Relaxed structures: I4/mmm Ca4P2O(101) on Pm-3m BaSnO3(100)

3 cells of Ca4P2O(101) on 6 of BaSnO3(100), with [1-1-1] along [010]; the film is strained by +1.6% and −4.7% in the plane and +0.7% along its normal. The learned potential PET-MAD placed the film on the substrate, for up to three pairs of terminations. DFT then relaxed up to 6 Å on each side of the interface, with the rest of the substrate held and the rest of the film rigid, and the same atoms of each slab alone.

The interface (30 Ba, 60 Ca, 105 O, 30 P and 30 Sn atoms), relaxed in r2SCAN+rVV10:
255
Lattice="-8.2465 0 0 -4.1233 -12.3698 0 0 0 53.76" pbc="T T F"
O -10.311 -10.31 6.635
O -6.188 -10.31 6.635
O -6.188 -6.186 6.635
O -2.065 -6.186 6.635
O -6.188 -2.063 6.635
O -2.065 -2.063 6.635
Ba -8.245 -8.248 6.759
Ba -4.122 -8.248 6.759
Ba -8.245 -4.125 6.759
Ba -4.122 -4.125 6.759
Ba -8.245 -0.001 6.759
Ba -4.122 -0.001 6.759
Sn -10.309 -10.31 8.674
O -8.246 -10.31 8.695
Sn -6.186 -10.31 8.674
O -4.123 -10.31 8.695
O -10.308 -8.248 8.695
O -6.184 -8.248 8.695
O -8.246 -6.187 8.695
Sn -6.186 -6.187 8.674
O -4.123 -6.187 8.695
Sn -2.063 -6.187 8.674
O -6.184 -4.125 8.695
O -2.061 -4.125 8.695
O -8.246 -2.063 8.695
Sn -6.186 -2.064 8.674
O -4.123 -2.063 8.695
Sn -2.063 -2.064 8.674
O -6.184 -0.002 8.695
O -2.061 -0.002 8.695
O -10.309 -10.308 10.745
O -6.186 -10.308 10.745
O -6.186 -6.185 10.745
O -2.063 -6.185 10.745
O -6.186 -2.061 10.745
O -2.063 -2.061 10.745
Ba -8.249 -8.249 10.774
Ba -4.126 -8.249 10.774
Ba -8.249 -4.126 10.774
Ba -4.126 -4.126 10.774
Ba -4.126 -0.003 10.774
Ba -0.003 -0.003 10.774
Sn -10.308 -10.308 12.808
O -8.246 -10.308 12.808
Sn -6.185 -10.308 12.808
O -4.123 -10.308 12.808
O -10.308 -8.246 12.808
O -6.185 -8.246 12.808
O -8.246 -6.185 12.808
Sn -6.185 -6.185 12.808
O -4.123 -6.185 12.808
Sn -2.062 -6.185 12.808
O -6.185 -4.123 12.808
O -2.062 -4.123 12.808
O -8.246 -2.062 12.808
Sn -6.185 -2.062 12.808
O -4.123 -2.062 12.808
Sn -2.062 -2.062 12.808
O -6.185 0 12.808
O -2.062 0 12.808
O -10.308 -10.308 14.87
O -6.185 -10.308 14.87
Ba -8.246 -8.246 14.87
Ba -4.123 -8.246 14.87
O -6.185 -6.185 14.87
O -2.062 -6.185 14.87
Ba -8.246 -4.123 14.87
Ba -4.123 -4.123 14.87
O -6.185 -2.062 14.87
O -2.062 -2.062 14.87
Ba -4.123 0 14.87
Ba 0 0 14.87
Sn -10.308 -10.308 16.931
O -8.246 -10.308 16.931
Sn -6.185 -10.308 16.931
O -4.123 -10.308 16.931
O -10.308 -8.246 16.931
O -6.185 -8.246 16.931
O -8.246 -6.185 16.931
Sn -6.185 -6.185 16.931
O -4.123 -6.185 16.931
Sn -2.062 -6.185 16.931
O -6.185 -4.123 16.931
O -2.062 -4.123 16.931
O -8.246 -2.062 16.931
Sn -6.185 -2.062 16.931
O -4.123 -2.062 16.931
Sn -2.062 -2.062 16.931
O -6.185 0 16.931
O -2.062 0 16.931
O -10.308 -10.308 18.993
O -6.185 -10.308 18.993
Ba -8.246 -8.246 18.993
Ba -4.123 -8.246 18.993
O -6.185 -6.185 18.993
O -2.062 -6.185 18.993
Ba -8.246 -4.123 18.993
Ba -4.123 -4.123 18.993
O -6.185 -2.062 18.993
O -2.062 -2.062 18.993
Ba -4.123 0 18.993
Ba 0 0 18.993
Sn -6.18 -6.185 21.049
Sn -6.177 -2.071 21.037
O -6.135 -12.368 21.087
Sn -10.304 -10.308 21.066
O -8.248 -10.348 21.064
Sn -6.194 -10.304 21.065
O -4.128 -10.273 21.139
O -10.281 -8.243 21.088
O -6.227 -8.246 21.107
O -8.254 -6.162 21.134
O -4.127 -6.22 21.056
Sn -2.079 -6.19 21.078
O -6.155 -4.13 21.066
O -2.089 -4.123 21.119
O -8.245 -2.096 21.086
Sn -2.058 -2.058 21.069
O -4.114 -2.034 21.078
O -6.216 -0.003 21.092
Ba -8.27 -4.122 23.031
Ba -4.096 -0.006 23.037
Ba -4.118 -8.274 23.09
Ba -8.288 -8.248 23.075
O -6.105 -6.191 23.138
Ba -4.088 -4.125 23.107
O -6.154 -2.085 23.097
Ba -8.233 -0.001 23.052
O -10.243 -10.256 23.18
O -6.294 -10.333 23.222
O -2.177 -6.212 23.218
O -2.068 -2.006 23.212
O -5.835 -0.009 25.049
O -8.27 -6.419 25.119
Sn -6.145 -2.015 25.114
O -4.15 -10.57 25.201
Sn -6.204 -6.111 25.154
O -6.397 -4.064 25.151
O -1.718 -4.146 25.223
O -8.206 -1.793 25.248
Sn -10.323 -10.335 25.275
Sn -6.227 -10.312 25.296
O -10.664 -8.276 25.324
Sn -2.091 -6.19 25.337
Sn -2.06 -2.103 25.323
O -5.989 -8.17 25.375
O -4.091 -2.387 25.352
O -4.171 -5.907 25.502
O -8.296 -9.989 25.613
O -2.305 -0.036 25.62
Ca -8.18 -4.041 26.654
Ca -4.162 -12.314 26.787
Ca -7.919 -8.001 26.819
Ca -4.167 -8.063 26.854
Ca -4.366 -0.138 26.987
Ca -4.692 -4.077 27.103
O -6.038 -2.006 27.125
O -10.529 -10.922 27.238
O -6.526 -5.887 27.173
P -10.234 -6.516 28.123
P -1.403 -2.342 28.367
P -5.684 -9.977 28.526
Ca -9.747 -9.859 28.956
Ca -6.625 -1.655 29.146
Ca -7.45 -5.848 29.162
P -7.154 -8.65 29.669
P -8.681 -12.265 30.011
P -5.596 -4.046 30.1
Ca -2.858 -4.451 30.246
Ca -1.803 -0.421 30.431
Ca -4.557 -8.677 30.84
O -10.618 -9.375 31.046
Ca -9.563 -7.422 31.076
O -7.741 -1.14 31.143
O -8.669 -5.433 31.224
Ca -8.239 -3.268 31.172
Ca -10.993 -11.541 31.369
Ca -7.865 -10.279 32.06
Ca -5.054 -1.925 32.085
Ca -6.468 -5.855 32.262
P -5.197 -10.797 32.828
P -3.822 -6.674 32.828
P -2.448 -2.55 32.828
Ca -10.867 -9.293 33.413
Ca -9.493 -5.17 33.413
Ca -8.118 -1.047 33.413
P -9.664 -11.911 34
P -8.289 -7.787 34
P -6.915 -3.664 34
Ca -5.631 -8.432 34.824
Ca -4.257 -4.309 34.824
Ca -2.882 -0.186 34.824
Ca -3.927 -11.185 35.574
O -3.239 -9.123 35.576
Ca -2.553 -7.062 35.574
O -1.865 -5 35.576
Ca -1.178 -2.938 35.574
O -0.49 -0.877 35.576
Ca -9.095 -9.809 36.327
Ca -7.721 -5.686 36.327
Ca -6.346 -1.562 36.327
P -6.435 -10.459 37.152
P -5.061 -6.336 37.152
P -3.686 -2.213 37.152
Ca -3.859 -8.956 37.737
Ca -2.485 -4.832 37.737
Ca -1.11 -0.709 37.737
P -10.902 -11.573 38.324
P -9.528 -7.449 38.324
P -8.153 -3.326 38.324
Ca -8.244 -12.218 39.148
Ca -6.87 -8.095 39.148
Ca -5.495 -3.971 39.148
Ca -5.166 -10.847 39.898
O -4.477 -8.786 39.9
Ca -3.791 -6.724 39.898
O -3.103 -4.662 39.9
Ca -2.417 -2.601 39.898
O -1.729 -0.539 39.9
Ca -10.333 -9.471 40.651
Ca -8.959 -5.348 40.651
Ca -7.585 -1.225 40.651
P -7.674 -10.122 41.475
P -6.299 -5.998 41.475
P -4.925 -1.875 41.475
Ca -5.097 -8.618 42.06
Ca -3.723 -4.495 42.06
Ca -2.348 -0.371 42.06
P -3.844 -11.266 42.577
P -2.47 -7.143 42.577
P -1.095 -3.019 42.577
Ca -9.392 -11.925 43.487
Ca -8.017 -7.802 43.487
Ca -6.643 -3.679 43.487
Ca -6.375 -10.519 44.229
O -5.749 -8.441 44.241
Ca -5.001 -6.396 44.229
O -4.375 -4.318 44.241
Ca -3.626 -2.272 44.229
O -3 -0.195 44.241
Ca -3.261 -9.155 44.774
Ca -1.887 -5.032 44.774
Ca -0.512 -0.908 44.774
P -8.841 -9.887 45.85
P -7.466 -5.763 45.85
P -6.092 -1.64 45.85
P -4.955 -10.972 46.63
Ca -5.979 -8.343 46.592
P -3.58 -6.848 46.63
Ca -4.604 -4.22 46.592
P -2.206 -2.725 46.63
Ca -3.23 -0.097 46.592
Ca -10.712 -11.589 47.211
Ca -9.337 -7.465 47.211
Ca -7.963 -3.342 47.211

The strained slab of I4/mmm Ca4P2O(101) alone (60 Ca, 15 O and 30 P atoms), relaxed in r2SCAN+rVV10:
105
Lattice="-8.2465 0 0 -4.1233 -12.3698 0 0 0 33.6" pbc="T T F"
Ca -9.943 -11.812 6.64
Ca -8.57 -7.687 6.639
Ca -7.197 -3.564 6.637
O -8.653 -9.939 6.74
O -7.278 -5.815 6.739
O -5.904 -1.694 6.74
Ca -6.774 -10.51 7.886
Ca -5.4 -6.387 7.886
Ca -4.026 -2.265 7.886
P -4.019 -11.094 8.393
P -2.644 -6.969 8.392
P -1.27 -2.846 8.392
Ca -9.815 -9.599 8.767
Ca -8.439 -5.475 8.768
Ca -7.064 -1.353 8.768
P -8.488 -12.252 9.471
P -7.114 -8.129 9.472
P -5.739 -4.006 9.473
Ca -4.426 -8.808 10.352
Ca -3.051 -4.686 10.352
Ca -1.677 -0.561 10.35
Ca -10.959 -11.535 11.007
O -10.229 -9.485 11.025
Ca -9.585 -7.412 11.007
O -8.855 -5.362 11.024
Ca -8.213 -3.287 11.007
O -7.479 -1.239 11.025
Ca -7.919 -10.146 11.78
Ca -6.545 -6.022 11.779
Ca -5.171 -1.901 11.779
P -5.215 -10.808 12.595
P -3.841 -6.684 12.595
P -2.466 -2.561 12.595
Ca -10.886 -9.304 13.18
Ca -9.511 -5.181 13.18
Ca -8.137 -1.058 13.18
P -9.682 -11.921 13.767
P -8.308 -7.798 13.767
P -6.933 -3.675 13.767
Ca -5.65 -8.443 14.591
Ca -4.276 -4.32 14.591
Ca -2.901 -0.196 14.591
Ca -3.946 -11.196 15.341
O -3.258 -9.134 15.343
Ca -2.571 -7.072 15.341
O -1.883 -5.011 15.343
Ca -1.197 -2.949 15.341
O -0.509 -0.888 15.343
Ca -9.114 -9.82 16.094
Ca -7.739 -5.696 16.094
Ca -6.365 -1.573 16.094
P -6.454 -10.47 16.919
P -5.079 -6.347 16.919
P -3.705 -2.223 16.919
Ca -3.877 -8.966 17.504
Ca -2.503 -4.843 17.504
Ca -1.129 -0.72 17.504
P -10.921 -11.583 18.091
P -9.546 -7.46 18.091
P -8.172 -3.337 18.091
Ca -8.263 -12.228 18.915
Ca -6.888 -8.105 18.915
Ca -5.514 -3.982 18.915
Ca -5.184 -10.858 19.664
O -4.496 -8.796 19.667
Ca -3.81 -6.735 19.664
O -3.122 -4.673 19.667
Ca -2.435 -2.611 19.664
O -1.747 -0.55 19.667
Ca -10.352 -9.482 20.418
Ca -8.977 -5.359 20.418
Ca -7.603 -1.235 20.418
P -7.692 -10.132 21.242
P -6.318 -6.009 21.242
P -4.943 -1.886 21.242
Ca -5.116 -8.629 21.827
Ca -3.741 -4.505 21.827
Ca -2.367 -0.382 21.827
P -3.863 -11.276 22.344
P -2.488 -7.153 22.344
P -1.114 -3.03 22.344
Ca -9.41 -11.936 23.255
Ca -8.036 -7.813 23.255
Ca -6.661 -3.689 23.255
Ca -6.394 -10.53 23.996
O -5.768 -8.452 24.008
Ca -5.019 -6.406 23.996
O -4.393 -4.328 24.008
Ca -3.645 -2.283 23.996
O -3.019 -0.205 24.008
Ca -3.28 -9.165 24.541
Ca -1.905 -5.042 24.541
Ca -0.531 -0.919 24.541
P -8.859 -9.897 25.617
P -7.485 -5.774 25.617
P -6.11 -1.651 25.617
P -4.973 -10.982 26.397
Ca -5.997 -8.354 26.359
P -3.599 -6.859 26.397
Ca -4.623 -4.23 26.359
P -2.224 -2.736 26.397
Ca -3.248 -0.107 26.359
Ca -10.73 -11.599 26.978
Ca -9.356 -7.476 26.978
Ca -7.982 -3.353 26.978

The interface (30 Ba, 60 Ca, 105 O, 30 P and 30 Sn atoms), relaxed in r2SCAN+rVV10:
255
Lattice="-8.2465 0 0 -4.1233 -12.3698 0 0 0 56" pbc="T T F"
O -10.311 -10.31 7.564
O -6.188 -10.31 7.564
O -6.188 -6.186 7.564
O -2.065 -6.186 7.564
O -6.188 -2.063 7.564
O -2.065 -2.063 7.564
Ba -8.245 -8.248 7.689
Ba -4.122 -8.248 7.689
Ba -8.245 -4.125 7.689
Ba -4.122 -4.125 7.689
Ba -8.245 -0.001 7.689
Ba -4.122 -0.001 7.689
Sn -10.309 -10.31 9.604
O -8.246 -10.31 9.625
Sn -6.186 -10.31 9.604
O -4.123 -10.31 9.625
O -10.308 -8.248 9.625
O -6.184 -8.248 9.625
O -8.246 -6.187 9.625
Sn -6.186 -6.187 9.604
O -4.123 -6.187 9.625
Sn -2.063 -6.187 9.604
O -6.184 -4.125 9.625
O -2.061 -4.125 9.625
O -8.246 -2.063 9.625
Sn -6.186 -2.064 9.604
O -4.123 -2.063 9.625
Sn -2.063 -2.064 9.604
O -6.184 -0.002 9.625
O -2.061 -0.002 9.625
O -10.309 -10.308 11.674
O -6.186 -10.308 11.674
Ba -8.249 -8.249 11.703
Ba -4.126 -8.249 11.703
O -6.186 -6.185 11.674
O -2.063 -6.185 11.674
Ba -8.249 -4.126 11.703
Ba -4.126 -4.126 11.703
O -6.186 -2.061 11.674
O -2.063 -2.061 11.674
Ba -4.126 -0.003 11.703
Ba -0.003 -0.003 11.703
Sn -10.308 -10.308 13.737
O -8.246 -10.308 13.737
Sn -6.185 -10.308 13.737
O -4.123 -10.308 13.737
O -10.308 -8.246 13.737
O -6.185 -8.246 13.737
O -8.246 -6.185 13.737
Sn -6.185 -6.185 13.737
O -4.123 -6.185 13.737
Sn -2.062 -6.185 13.737
O -6.185 -4.123 13.737
O -2.062 -4.123 13.737
O -8.246 -2.062 13.737
Sn -6.185 -2.062 13.737
O -4.123 -2.062 13.737
Sn -2.062 -2.062 13.737
O -6.185 0 13.737
O -2.062 0 13.737
O -10.308 -10.308 15.799
O -6.185 -10.308 15.799
Ba -8.246 -8.246 15.799
Ba -4.123 -8.246 15.799
O -6.185 -6.185 15.799
O -2.062 -6.185 15.799
Ba -8.246 -4.123 15.799
Ba -4.123 -4.123 15.799
O -6.185 -2.062 15.799
O -2.062 -2.062 15.799
Ba -4.123 0 15.799
Ba 0 0 15.799
Sn -10.308 -10.308 17.861
O -8.246 -10.308 17.861
Sn -6.185 -10.308 17.861
O -4.123 -10.308 17.861
O -10.308 -8.246 17.861
O -6.185 -8.246 17.861
O -8.246 -6.185 17.861
Sn -6.185 -6.185 17.861
O -4.123 -6.185 17.861
Sn -2.062 -6.185 17.861
O -6.185 -4.123 17.861
O -2.062 -4.123 17.861
O -8.246 -2.062 17.861
Sn -6.185 -2.062 17.861
O -4.123 -2.062 17.861
Sn -2.062 -2.062 17.861
O -6.185 0 17.861
O -2.062 0 17.861
O -10.308 -10.308 19.922
O -6.185 -10.308 19.922
Ba -8.246 -8.246 19.922
Ba -4.123 -8.246 19.922
O -6.185 -6.185 19.922
O -2.062 -6.185 19.922
Ba -8.246 -4.123 19.922
Ba -4.123 -4.123 19.922
O -6.185 -2.062 19.922
O -2.062 -2.062 19.922
Ba -4.123 0 19.922
Ba 0 0 19.922
O -10.29 -12.367 21.992
O -6.236 -12.364 21.975
Sn -10.325 -10.302 21.989
O -8.272 -10.264 21.952
Sn -6.215 -10.303 21.986
O -4.146 -10.343 21.995
O -10.361 -8.24 21.97
O -6.157 -8.247 21.96
O -8.257 -6.224 21.978
Sn -6.198 -6.19 21.992
Sn -2.068 -6.181 21.991
O -4.133 -6.145 21.981
O -6.234 -4.131 21.978
O -2.032 -4.124 21.975
Sn -6.189 -2.066 21.981
O -4.128 -2.095 21.975
Sn -2.066 -2.061 21.99
O -8.247 -2.022 21.959
Ba -8.278 -12.36 23.999
Ba -8.281 -8.233 24.009
Ba -4.14 -8.229 23.965
Ba -8.254 -4.121 24.006
Ba -4.129 -4.137 23.989
O -6.183 -2.099 24.041
Ba -0.035 0.001 23.959
O -10.324 -10.256 24.061
O -6.313 -10.28 24.054
O -6.215 -6.243 24.072
O -2.065 -6.189 24.072
O -2.024 -2.059 24.051
O -10.6 -12.346 25.977
O -4.269 -10.014 26
O -4.078 -1.762 26.019
O -5.962 -12.349 26.099
Sn -6.293 -10.333 26.148
O -10.01 -8.228 26.111
O -4.162 -6.504 26.106
O -8.242 -5.83 26.139
O -5.902 -4.169 26.106
O -2.432 -4.131 26.063
O -8.225 -2.309 26.089
Sn -6.132 -2.069 26.109
O -8.33 -10.595 26.207
Sn -10.406 -10.281 26.156
Sn -6.223 -6.194 26.185
Sn -2.07 -6.172 26.188
Sn -2.052 -2.103 26.167
O -6.538 -8.27 26.266
Ca -8.193 -0.143 27.527
Ca -4.435 -8.264 27.64
Ca -4.168 -4.164 27.775
Ca -4.044 -0.076 27.782
Ca -8.379 -8.339 27.892
Ca -8.058 -4.081 27.857
P -5.986 -2.025 28.59
P -10.896 -10.197 28.666
P -2.062 -6.02 28.738
P -1.869 -1.907 28.768
P -6.079 -6.251 28.956
P -6.65 -10.325 29.108
Ca -4.622 -11.483 30.605
Ca -3.12 -7.804 30.629
Ca -8.341 -6.354 30.699
Ca -1.993 -3.77 30.742
Ca -9.355 -10.592 30.789
Ca -7.396 -2.065 30.837
O -7.954 -4.208 31.144
O -9.069 -8.401 31.202
O -6.223 -0.175 31.298
Ca -5.62 -4.935 31.858
Ca -6.84 -8.979 31.959
Ca -4.203 -0.911 32.107
P -1.414 -1.427 32.749
P -4.147 -9.652 32.773
P -2.875 -5.597 32.765
Ca -11.136 -12.34 33.286
Ca -9.762 -8.216 33.286
Ca -8.387 -4.093 33.286
P -8.558 -10.834 33.873
P -7.184 -6.71 33.873
P -5.81 -2.587 33.873
Ca -5.901 -11.479 34.697
Ca -4.526 -7.355 34.697
Ca -3.152 -3.232 34.697
O -11.755 -12.17 35.449
Ca -11.068 -10.108 35.447
O -10.38 -8.046 35.449
Ca -9.694 -5.985 35.447
O -9.006 -3.923 35.449
Ca -8.32 -1.861 35.447
Ca -7.99 -8.732 36.2
Ca -6.615 -4.609 36.2
Ca -5.241 -0.485 36.2
P -5.33 -9.382 37.025
P -3.955 -5.259 37.025
P -2.581 -1.136 37.025
Ca -4.128 -12.002 37.61
Ca -2.754 -7.879 37.61
Ca -1.379 -3.756 37.61
P -9.797 -10.496 38.197
P -8.422 -6.372 38.197
P -7.048 -2.249 38.197
Ca -7.139 -11.141 39.02
Ca -5.765 -7.018 39.02
Ca -4.39 -2.894 39.02
O -4.747 -11.832 39.772
Ca -4.06 -9.77 39.77
O -3.372 -7.709 39.772
Ca -2.686 -5.647 39.77
O -1.998 -3.585 39.772
Ca -1.312 -1.524 39.77
Ca -9.228 -8.394 40.523
Ca -7.854 -4.271 40.523
Ca -6.479 -0.148 40.523
P -6.568 -9.045 41.348
P -5.194 -4.921 41.348
P -3.82 -0.798 41.348
Ca -5.367 -11.664 41.933
Ca -3.992 -7.541 41.933
Ca -2.618 -3.418 41.933
P -11.035 -10.158 42.52
P -9.661 -6.035 42.52
P -8.286 -1.911 42.52
Ca -8.377 -10.803 43.344
Ca -7.003 -6.68 43.344
Ca -5.628 -2.557 43.344
O -6.037 -11.477 44.08
Ca -5.321 -9.423 44.084
O -4.663 -7.354 44.08
Ca -3.947 -5.3 44.084
O -3.289 -3.231 44.08
Ca -2.572 -1.176 44.084
Ca -11.857 -12.147 44.767
Ca -10.483 -8.024 44.767
Ca -9.109 -3.9 44.767
P -7.793 -8.701 45.628
P -6.419 -4.578 45.628
P -5.045 -0.455 45.628
Ca -6.469 -11.362 46.327
Ca -5.095 -7.239 46.327
Ca -3.72 -3.115 46.327
P -4.018 -9.87 46.719
P -2.643 -5.747 46.719
P -1.269 -1.624 46.719
Ca -9.497 -10.442 47.236
Ca -8.123 -6.319 47.236
Ca -6.748 -2.196 47.236
O -7.619 -11.023 48.353
O -6.245 -6.9 48.353
O -4.87 -2.777 48.353
Ca -6.308 -9.159 48.488
Ca -4.934 -5.035 48.488
Ca -3.559 -0.912 48.488

The strained slab of I4/mmm Ca4P2O(101) alone (60 Ca, 15 O and 30 P atoms), relaxed in r2SCAN+rVV10:
105
Lattice="-8.2465 0 0 -4.1233 -12.3698 0 0 0 33.6" pbc="T T F"
Ca -6.099 -9.312 6.631
Ca -4.724 -5.189 6.631
Ca -3.35 -1.066 6.631
P -3.611 -9.944 7.206
Ca -9.46 -8.447 7.249
P -2.236 -5.82 7.206
Ca -8.085 -4.323 7.25
P -0.862 -1.697 7.206
Ca -6.711 -0.201 7.25
P -7.969 -11.014 7.971
P -6.595 -6.89 7.972
P -5.221 -2.767 7.971
Ca -5.292 -11.753 9.053
Ca -3.917 -7.63 9.054
Ca -2.543 -3.507 9.053
Ca -10.425 -10.393 9.596
O -9.695 -8.342 9.587
Ca -9.05 -6.27 9.595
O -8.319 -4.219 9.588
Ca -7.678 -2.146 9.597
O -6.945 -0.096 9.588
Ca -7.415 -8.988 10.359
Ca -6.04 -4.864 10.359
Ca -4.666 -0.741 10.359
P -4.707 -9.642 11.247
P -3.332 -5.518 11.247
P -1.958 -1.395 11.247
Ca -11.717 -12.289 11.774
Ca -10.343 -8.165 11.774
Ca -8.968 -4.042 11.774
P -9.139 -10.782 12.361
P -7.765 -6.659 12.361
P -6.39 -2.536 12.361
Ca -6.481 -11.427 13.185
Ca -5.107 -7.304 13.185
Ca -3.732 -3.181 13.185
O -4.089 -12.118 13.937
Ca -3.403 -10.057 13.935
O -2.715 -7.995 13.937
Ca -2.028 -5.934 13.935
O -1.34 -3.872 13.937
Ca -0.654 -1.81 13.935
Ca -8.571 -8.681 14.688
Ca -7.196 -4.557 14.688
Ca -5.822 -0.434 14.688
P -5.911 -9.331 15.513
P -4.536 -5.208 15.513
P -3.162 -1.085 15.513
Ca -4.709 -11.951 16.098
Ca -3.334 -7.827 16.098
Ca -1.96 -3.704 16.098
P -10.378 -10.444 16.685
P -9.003 -6.321 16.685
P -7.629 -2.198 16.685
Ca -7.72 -11.089 17.509
Ca -6.345 -6.966 17.509
Ca -4.971 -2.843 17.509
O -5.328 -11.781 18.261
Ca -4.641 -9.719 18.259
O -3.953 -7.657 18.261
Ca -3.267 -5.596 18.259
O -2.579 -3.534 18.261
Ca -1.892 -1.472 18.259
Ca -9.809 -8.343 19.012
Ca -8.435 -4.22 19.012
Ca -7.06 -0.096 19.012
P -7.149 -8.993 19.836
P -5.775 -4.87 19.836
P -4.4 -0.747 19.836
Ca -5.947 -11.613 20.422
Ca -4.573 -7.49 20.422
Ca -3.199 -3.366 20.422
P -3.37 -10.107 21.008
P -1.995 -5.984 21.008
P -0.621 -1.86 21.008
Ca -8.958 -10.752 21.832
Ca -7.584 -6.628 21.832
Ca -6.209 -2.505 21.832
O -6.618 -11.426 22.568
Ca -5.902 -9.372 22.572
O -5.244 -7.303 22.568
Ca -4.528 -5.248 22.572
O -3.869 -3.179 22.568
Ca -3.153 -1.125 22.572
Ca -4.192 -12.095 23.256
Ca -2.817 -7.972 23.256
Ca -1.443 -3.849 23.256
P -8.374 -8.65 24.116
P -7 -4.527 24.116
P -5.626 -0.403 24.116
Ca -7.05 -11.311 24.815
Ca -5.675 -7.188 24.815
Ca -4.301 -3.064 24.815
P -4.598 -9.819 25.207
P -3.224 -5.696 25.207
P -1.85 -1.573 25.207
Ca -10.078 -10.391 25.724
Ca -8.704 -6.268 25.724
Ca -7.329 -2.144 25.724
O -8.2 -10.972 26.841
O -6.826 -6.849 26.841
O -5.451 -2.725 26.841
Ca -6.889 -9.107 26.976
Ca -5.514 -4.984 26.976
Ca -4.14 -0.861 26.976
